Relaxed structures: Fm-3m ThO2(110) on Pm-3m BaSnO3(110)

3 cells of ThO2(110) on 3 of BaSnO3(110), with [1-1-2] along [1-11]; the film is strained by +4.3% and +4.3% in the plane and −4.1% along its normal. The learned potential PET-MAD placed the film on the substrate, for up to three pairs of terminations. DFT then relaxed up to 6 Å on each side of the interface, with the rest of the substrate held and the rest of the film rigid, and the same atoms of each slab alone.

The interface (21 Ba, 123 O, 21 Sn and 30 Th atoms), relaxed in r2SCAN+rVV10:
195
Lattice="4.1233 5.8312 0 -8.2465 5.8312 0 0 0 51.84" pbc="T T F"
O -6.184 4.471 6.634
O -2.061 4.47 6.634
O 2.063 4.471 6.634
Ba -4.122 5.684 7.642
Ba 0.001 5.684 7.642
Ba -4.122 11.515 7.642
O 0.001 2.621 7.786
O -4.122 8.452 7.786
O 0.001 8.452 7.786
Sn -2.06 2.974 7.883
Sn 2.063 2.974 7.883
Sn -2.06 8.805 7.883
O -6.185 7.136 9.081
O -2.061 7.136 9.081
O 2.062 7.136 9.081
O -2.065 4.23 9.454
O 2.058 4.23 9.454
O -2.065 10.061 9.454
O -0.001 0.017 10.713
Sn -6.185 5.826 10.717
O -4.124 5.848 10.713
Sn -2.062 5.826 10.717
O -0.001 5.848 10.713
Sn 2.061 5.826 10.717
Ba -0.002 2.889 10.763
Ba -4.126 8.72 10.763
Ba -0.003 8.72 10.763
O -2.062 1.458 12.186
O -6.185 4.373 12.186
O -2.062 4.373 12.186
O 2.062 4.373 12.186
O -6.185 7.289 12.186
O -2.062 7.289 12.186
Ba 0 0 13.644
O -4.123 2.916 13.644
Sn -2.062 2.916 13.644
O 0 2.916 13.644
Sn 2.062 2.916 13.644
Ba -4.123 5.831 13.644
Ba 0 5.831 13.644
O -4.123 8.747 13.644
Sn -2.062 8.747 13.644
O -2.062 1.458 15.101
O -6.185 4.373 15.101
O -2.062 4.373 15.101
O 2.062 4.373 15.101
O -6.185 7.289 15.101
O -2.062 7.289 15.101
O 0 0 16.559
Ba -4.123 2.916 16.559
Ba 0 2.916 16.559
Sn -6.185 5.831 16.559
O -4.123 5.831 16.559
Sn -2.062 5.831 16.559
O 0 5.831 16.559
Sn 2.062 5.831 16.559
Ba -4.123 8.747 16.559
O -2.062 1.458 18.017
O -6.185 4.373 18.017
O -2.062 4.373 18.017
O 2.062 4.373 18.017
O -6.185 7.289 18.017
O -2.062 7.289 18.017
Ba 0 0 19.475
O -4.123 2.916 19.475
Sn -2.062 2.916 19.475
O 0 2.916 19.475
Sn 2.062 2.916 19.475
Ba -4.123 5.831 19.475
Ba 0 5.831 19.475
O -4.123 8.747 19.475
Sn -2.062 8.747 19.475
O -2.062 1.458 20.933
O -6.185 4.373 20.933
O -2.062 4.373 20.933
O 2.062 4.373 20.933
O -6.185 7.289 20.933
O -2.062 7.289 20.933
O 0.017 0.027 22.38
Ba -4.095 2.901 22.396
Ba -0.003 2.905 22.361
Sn -6.19 5.849 22.383
O -4.127 5.816 22.363
Sn -2.077 5.818 22.396
O -0.013 5.837 22.437
Sn 2.081 5.823 22.407
Ba -4.13 8.752 22.355
O 2.182 4.269 23.705
O -2.14 4.324 23.797
O -6.07 7.317 23.788
O -6.202 4.428 23.908
O 2.03 7.195 23.93
O -2.135 7.274 23.968
O -0.017 2.902 25.053
Sn 2.003 2.939 25.239
Sn -2.017 2.862 25.348
Ba -0.114 5.779 25.264
Ba -4.154 5.868 25.265
Sn -2.036 8.846 25.329
O -0.019 8.538 25.366
Ba -8.218 5.847 25.511
O -4.025 8.638 25.675
O 1.961 4.59 26.382
O -2.235 4.422 26.605
O -6.204 7.233 26.557
O -1.966 1.61 26.998
O -5.783 4.114 26.971
Th -3.81 3.626 28.112
Th -5.079 7.989 28.332
Th 1.695 5.631 28.378
O -3.676 6.115 28.415
O -0.313 7.11 28.355
O -4.454 10.252 28.479
O 1.184 3.38 28.662
O -2.341 4.059 29.96
Th -1.8 6.617 30
O -1.064 9.307 30.044
O -6.402 7.046 30.119
Th -0.264 2.859 30.228
O 2.995 6.433 30.153
Th -3.076 10.598 30.198
O 0.226 5.246 30.322
O -3.671 8.234 30.254
Th -3.797 3.766 32.023
O -3.092 6.14 31.991
O -0.376 7.27 32.029
O -4.469 10.193 32.029
O -1.747 2.362 32.134
O 1.081 3.253 32.059
O -5.801 5.254 32.125
Th 1.693 5.816 32.088
Th -5.123 7.621 32.069
Th -0.343 2.828 33.97
O -2.383 4.294 33.974
O 0.323 5.249 33.972
O 3.115 6.237 33.974
Th -1.717 6.715 33.97
O -6.549 7.193 33.972
O -3.757 8.181 33.974
O -1.051 9.136 33.972
Th -3.092 10.603 33.97
O -1.739 2.333 35.868
O 1.053 3.322 35.869
Th -3.779 3.8 35.866
O -5.819 5.266 35.869
Th 1.719 5.743 35.866
O -3.113 6.221 35.868
O -0.321 7.209 35.869
Th -5.153 7.687 35.866
O -4.488 10.108 35.868
Th -0.343 2.828 37.762
O -2.383 4.294 37.765
O 0.323 5.249 37.764
O 3.115 6.237 37.765
Th -1.717 6.715 37.762
O -6.549 7.193 37.764
O -3.757 8.181 37.765
O -1.051 9.136 37.764
Th -3.092 10.603 37.762
O -1.739 2.333 39.66
O 1.053 3.322 39.661
Th -3.779 3.8 39.658
O -5.819 5.266 39.661
Th 1.719 5.743 39.658
O -3.113 6.221 39.66
O -0.321 7.209 39.661
Th -5.153 7.687 39.658
O -4.488 10.108 39.66
Th -0.343 2.831 41.504
O -2.379 4.294 41.539
O 0.326 5.25 41.544
O 3.118 6.238 41.539
Th -1.718 6.718 41.504
O -6.546 7.194 41.544
O -3.754 8.182 41.539
O -1.049 9.137 41.544
Th -3.092 10.606 41.504
O -1.721 2.342 43.453
O 1.026 3.31 43.452
O -5.846 5.254 43.452
O -3.095 6.229 43.453
O -0.349 7.198 43.452
O -4.47 10.117 43.453
Th -3.778 3.798 43.616
Th 1.719 5.742 43.616
Th -5.153 7.686 43.616
Th -0.339 2.816 45.157
Th -1.713 6.704 45.157
Th -3.088 10.591 45.157
O -2.282 4.33 45.27
O 0.221 5.211 45.272
O 3.216 6.274 45.27
O -6.651 7.155 45.272
O -3.656 8.218 45.27
O -1.153 9.098 45.272

The strained slab of Fm-3m ThO2(110) alone (60 O and 30 Th atoms), relaxed in r2SCAN+rVV10:
90
Lattice="4.1233 5.8312 0 -8.2465 5.8312 0 0 0 30.24" pbc="T T F"
O -1.812 2.295 6.641
O 1.178 3.352 6.641
O -5.694 5.296 6.641
O -3.187 6.183 6.641
O -0.197 7.24 6.641
O -4.561 10.07 6.641
Th -3.752 3.789 6.745
Th 1.746 5.733 6.745
Th -5.126 7.677 6.745
Th -0.317 2.822 8.341
Th -1.691 6.71 8.341
Th -3.066 10.597 8.341
O -2.384 4.278 8.457
O 0.375 5.253 8.457
O 3.114 6.222 8.457
O -6.497 7.197 8.457
O -3.758 8.165 8.457
O -1 9.141 8.457
O -1.707 2.331 10.37
O 1.073 3.313 10.37
Th -3.754 3.794 10.418
O -5.799 5.257 10.37
Th 1.744 5.738 10.418
O -3.082 6.218 10.37
O -0.302 7.201 10.37
Th -5.128 7.682 10.418
O -4.456 10.106 10.37
Th -0.318 2.822 12.274
O -2.357 4.288 12.277
O 0.348 5.244 12.276
O 3.14 6.232 12.277
Th -1.692 6.71 12.274
O -6.524 7.187 12.276
O -3.732 8.176 12.277
O -1.026 9.131 12.276
Th -3.067 10.597 12.274
O -1.713 2.328 14.172
O 1.079 3.316 14.173
Th -3.754 3.794 14.17
O -5.793 5.26 14.173
Th 1.744 5.738 14.17
O -3.088 6.215 14.172
O -0.296 7.204 14.173
Th -5.128 7.682 14.17
O -4.462 10.103 14.172
Th -0.318 2.822 16.066
O -2.357 4.288 16.069
O 0.348 5.244 16.068
O 3.14 6.232 16.069
Th -1.692 6.71 16.066
O -6.524 7.187 16.068
O -3.732 8.176 16.069
O -1.026 9.131 16.068
Th -3.067 10.597 16.066
O -1.713 2.328 17.964
O 1.079 3.316 17.965
Th -3.754 3.794 17.962
O -5.793 5.26 17.965
Th 1.744 5.738 17.962
O -3.088 6.215 17.964
O -0.296 7.204 17.965
Th -5.128 7.682 17.962
O -4.462 10.103 17.964
Th -0.318 2.825 19.808
O -2.354 4.289 19.843
O 0.351 5.244 19.848
O 3.143 6.233 19.843
Th -1.693 6.713 19.808
O -6.521 7.188 19.848
O -3.729 8.176 19.843
O -1.023 9.132 19.848
Th -3.067 10.6 19.808
O -1.696 2.336 21.757
O 1.051 3.305 21.756
O -5.821 5.248 21.756
O -3.07 6.224 21.757
O -0.323 7.192 21.756
O -4.444 10.111 21.757
Th -3.753 3.793 21.92
Th 1.744 5.736 21.92
Th -5.128 7.68 21.92
Th -0.314 2.811 23.461
Th -1.688 6.698 23.461
Th -3.063 10.585 23.461
O -2.257 4.325 23.574
O 0.246 5.205 23.576
O 3.241 6.269 23.574
O -6.626 7.149 23.576
O -3.631 8.212 23.574
O -1.128 9.093 23.576
